Relaxed point defects in ZrMgAs2 (I41/amd)

Each is one defect in a periodic cell, named by the atoms that it adds and removes. Nearby atoms may have rearranged, and its site needn't be the most stable one. Unless it was free, the lattice is the bulk crystal's, which may come from another functional.

One interstitial H atom (As4HMg2Zr2), relaxed in r2SCAN with the lattice free:
9
Lattice="-5.4932 -0.0326 -0.0651 -0.0323 -5.4982 0.0313 -2.6646 2.701 5.5464" pbc="T T T"
Mg -2.716 -2.829 0.049
As -5.326 -0.176 2.538
Zr -5.54 -2.896 2.716
As -2.773 -2.765 2.725
Mg -2.668 -0.031 2.736
H -6.266 0.784 3.47
Zr -2.822 -2.797 5.424
As -5.483 2.641 5.445
As -8.151 -0.098 5.457
